Relaxed surfaces of Li6Nb2O7 (P-1)

Miller indices refer to the conventional cell with roughly a = 5.2 Å, b = 5.2 Å, c = 5.9 Å, alpha = 87.1°, beta = 71.8°, gamma = 77.7°. A slab's termination, or an adsorbate's site, needn't be the most stable one. Unless it was free, the lattice is the bulk crystal's, which may come from another functional.

A (001) slab with C added as an adsorbate (1 C, 12 Li, 4 Nb and 14 O atoms), relaxed in RPBE with the first 21 atoms held:
31
Lattice="5.2854 0 0 1.2677 5.2078 0 0 0 25.6831" pbc="T T F"
Li 0.833 2.556 6.436
O 5.131 4.1 6.801
Li 3.338 0.776 7.216
O 2.435 2.685 7.468
O 5.092 1.42 7.802
Li 1.657 4.71 7.816
Nb 4.331 3.36 8.355
O 2.2 0.07 8.764
Nb 1.354 2.018 9.123
O 5.908 3.991 9.618
Li 4.044 0.688 9.712
O 3.284 2.591 10.056
Li 2.292 4.569 10.49
O 0.598 1.335 10.737
Li 5.107 3.046 11.238
Li 2.743 2.383 11.945
O 1.967 4.093 12.446
Li 0.273 0.86 12.693
O 4.566 2.838 13.127
Li 3.806 4.74 13.471
O 1.943 1.437 13.565
Nb 0.995 3.401 14.006
O 4.329 0.147 14.11
Nb 3.673 1.909 14.925
O 2.492 3.715 15.25
Li 1.275 0.394 15.345
O 5.628 1.923 15.622
C 5.015 3.161 15.956
O 2.786 1.15 16.436
Li 1.741 2.731 16.757
Li 4.651 4.771 16.949

A (001) slab with C added as an adsorbate (1 C, 12 Li, 4 Nb and 14 O atoms), relaxed in RPBE with the first 21 atoms held:
31
Lattice="5.2854 0 0 1.2677 5.2078 0 0 0 25.6831" pbc="T T F"
Li 0.833 2.556 6.436
O 5.131 4.1 6.801
Li 3.338 0.776 7.216
O 2.435 2.685 7.468
O 5.092 1.42 7.802
Li 1.657 4.71 7.816
Nb 4.331 3.36 8.355
O 2.2 0.07 8.764
Nb 1.354 2.018 9.123
O 5.908 3.991 9.618
Li 4.044 0.688 9.712
O 3.284 2.591 10.056
Li 2.292 4.569 10.49
O 0.598 1.335 10.737
Li 5.107 3.046 11.238
Li 2.743 2.383 11.945
O 1.967 4.093 12.446
Li 0.273 0.86 12.693
O 4.566 2.838 13.127
Li 3.806 4.74 13.471
O 1.943 1.437 13.565
Nb 1.049 3.313 13.954
O 4.407 0.026 14.293
Nb 3.6 1.768 15.07
O 2.566 3.61 15.293
O 5.381 2.73 15.682
Li 0.536 0.259 15.834
O 2.311 0.774 16.354
Li 4.244 4.154 16.511
Li 1.608 2.487 16.89
C 3.622 1.227 16.967

A (001) slab (12 Li, 4 Nb and 14 O atoms), relaxed in RPBE with the first 21 atoms held:
30
Lattice="5.2854 0 0 1.2677 5.2078 0 0 0 25.6831" pbc="T T F"
Li 0.833 2.556 6.436
O 5.131 4.1 6.801
Li 3.338 0.776 7.216
O 2.435 2.685 7.468
O 5.092 1.42 7.802
Li 1.657 4.71 7.816
Nb 4.331 3.36 8.355
O 2.2 0.07 8.764
Nb 1.354 2.018 9.123
O 5.908 3.991 9.618
Li 4.044 0.688 9.712
O 3.284 2.591 10.056
Li 2.292 4.569 10.49
O 0.598 1.335 10.737
Li 5.107 3.046 11.238
Li 2.743 2.383 11.945
O 1.967 4.093 12.446
Li 0.273 0.86 12.693
O 4.566 2.838 13.127
Li 3.806 4.74 13.471
O 1.943 1.437 13.565
Nb 1.21 3.411 14.06
O 4.381 0.151 14.419
Nb 3.519 2.069 14.829
Li 0.909 0.718 15.365
O 2.757 4.01 15.381
O 5.414 2.747 15.715
Li 4.513 4.655 15.966
O 2.718 1.33 16.381
Li 1.728 2.872 16.748

A (212) slab (30 Li, 10 Nb and 35 O atoms), relaxed in r2SCAN:
75
Lattice="6.4103 0 0 -1.3842 10.4998 0 0 0 24.1333" pbc="T T F"
Li 3.973 7.443 7.259
O 3.016 9.419 7.437
O 4.374 5.505 7.459
O -0.53 8.089 7.545
Li 3.688 0.898 7.616
O 1.819 0.265 7.699
O 3.306 3.01 7.651
Li 5.192 3.776 7.736
Li 1.529 2.231 7.843
O 0.749 4.124 7.808
Li -0.166 6.151 7.848
O 1.967 6.721 7.788
Nb 1.235 8.785 7.849
Li 4.942 9.724 7.8
Nb 2.657 4.852 7.879
Li 3.446 2.617 9.594
Nb 2.015 0.076 9.74
O 3.84 0.718 9.803
O 2.622 4.843 9.795
O 1.375 2.059 9.877
O 5.222 3.324 9.89
O -0.162 6.025 9.889
Li 1.783 6.701 9.871
O 1.396 8.571 9.857
Nb 0.585 4.037 10.027
Li 3.248 9.453 9.955
O -1.254 9.844 9.958
Li -0.525 7.914 10.057
Li 5.672 1.393 10.154
Li 4.473 5.044 10.251
Li 1.459 8.429 11.798
O 1.99 0.021 11.917
Li 3.905 0.367 11.942
Li 1.247 1.918 11.912
Nb 0.118 5.79 11.934
O 5.7 1.285 12.072
O 0.893 3.798 12.061
O 1.919 6.497 12.08
O -0.601 7.791 12.067
O 3.29 9.086 12.053
Li 5.346 3.165 12.221
Li 2.688 4.716 12.191
O 4.603 5.061 12.216
Nb 5.091 9.792 12.199
Li 3.75 7.153 12.336
Li 2.12 0.039 13.882
Li 0.921 3.69 13.979
Nb 6.008 1.046 14.106
Li -0.676 7.669 14.077
O 1.371 1.759 14.243
O 0.053 5.739 14.176
Li 1.961 6.13 14.178
O -1.04 9.558 14.244
O 3.971 0.24 14.338
O 5.218 3.024 14.256
O 2.753 4.365 14.33
O 3.813 7.011 14.276
Li 3.426 8.882 14.263
Nb 4.578 5.007 14.393
Li 3.147 2.466 14.539
Nb 3.936 0.231 16.255
O 5.844 0.959 16.325
Li 5.064 2.852 16.29
Li 0.266 5.859 16.334
Nb 3.974 6.797 16.284
O 3.242 8.862 16.345
Li -1.035 9.432 16.285
Li 1.401 1.307 16.397
O 4.774 4.818 16.434
O 3.287 2.073 16.482
Li 2.905 4.185 16.518
O -0.671 7.494 16.588
O 2.192 6.164 16.697
O 0.835 10.078 16.675
Li 1.236 8.14 16.874

A (104) slab (42 Li, 14 Nb and 49 O atoms), relaxed in r2SCAN:
105
Lattice="5.2531 0 0 1.0169 18.9592 0 0 0 26.7795" pbc="T T F"
O 6.031 16.394 7.636
Li 4.325 0.942 7.722
Li 4.773 15.026 7.654
Li 2.422 17.407 7.669
O 3.9 18.686 7.754
O 3.4 16.115 8.769
O 0.34 0.015 8.853
O 3.484 2.114 8.926
Nb 5.081 17.341 8.94
Li 1.753 15.156 9.033
Li 0.673 10.253 9.098
O 1.96 11.565 9.098
O 5.281 13.924 9.07
Li 3.614 12.611 9.194
Nb 2.108 0.854 9.259
O 4.608 11.364 10.218
Li 4.796 1.45 10.251
O 1.274 2.112 10.405
Nb 1.069 12.607 10.395
O 2.717 13.919 10.414
Nb 4.391 15.229 10.391
O 3.086 6.782 10.545
O 1.138 9.128 10.531
Li 2.926 10.404 10.506
O 3.922 18.626 10.494
Li 2.931 3.056 10.633
Li 1.735 5.511 10.564
O 6.109 16.504 10.56
Li 2.553 17.238 10.603
Li 4.753 7.824 10.654
O 0.487 6.563 11.7
Nb 2.211 7.819 11.846
Nb 5.541 10.453 11.84
Li 3.693 12.687 11.772
O 5.388 13.885 11.796
Li 1.738 15.273 11.837
O 3.852 9.148 11.864
O 3.552 16.167 11.87
O 4.109 2.086 11.974
O 2.392 4.375 11.996
Li 4.069 5.618 12.003
O 2.044 11.65 11.963
Li 2.799 0.696 12.132
Li 0.7 2.928 12.063
Li 5.112 17.308 12.107
Li 4.818 7.929 13.216
O 1.24 9.097 13.244
O 1.62 1.828 13.35
Nb 1.45 5.659 13.311
Li 2.931 10.602 13.253
O 4.751 11.429 13.281
O 5.038 4.356 13.39
O 3.202 6.884 13.43
Li 0.96 12.707 13.396
Li 4.879 14.964 13.384
Nb 3.372 3.053 13.469
O 1.088 16.242 13.498
Li 2.908 17.069 13.526
O 4.599 18.574 13.536
Li 5.257 0.783 13.564
Li 2.024 8.016 14.648
Li 4.122 5.783 14.716
Li 0.727 10.363 14.673
Li 0.753 3.094 14.777
O 2.43 4.336 14.783
O 0.713 6.626 14.806
O 3.795 16.021 14.816
Nb 2.611 0.893 14.933
O 2.287 11.504 14.91
Li 4.101 12.398 14.942
Nb 5.551 17.218 14.94
O 1.987 18.523 14.915
O 5.704 13.786 14.983
Li 2.146 14.984 15.008
O 4.335 2.149 15.079
Li 0.07 0.887 16.126
Li 1.891 5.655 16.146
O 1.736 1.93 16.235
Li 3.087 3.201 16.215
Li 3.286 10.433 16.176
O 4.983 11.167 16.22
O 4.701 18.543 16.249
O 1.917 9.045 16.286
Li 2.913 17.267 16.274
O 3.548 6.6 16.374
Nb 1.447 12.442 16.389
O 3.122 13.752 16.366
Nb 4.77 15.064 16.385
Li 5.279 7.261 16.529
O 1.231 16.307 16.562
Nb 2.714 7.858 17.521
Li 2.225 15.06 17.586
Li 4.086 12.515 17.747
O 5.811 13.747 17.709
O 3.879 16.106 17.682
Li 5.166 17.418 17.681
Nb 0.758 10.33 17.839
O 1.338 6.597 17.853
O 4.482 8.697 17.927
O 2.438 11.556 18.011
O 1.939 8.985 19.026
Li 0.497 7.77 19.057
Li 3.417 10.264 19.111
O 5.061 11.277 19.144
Li 1.066 12.645 19.126
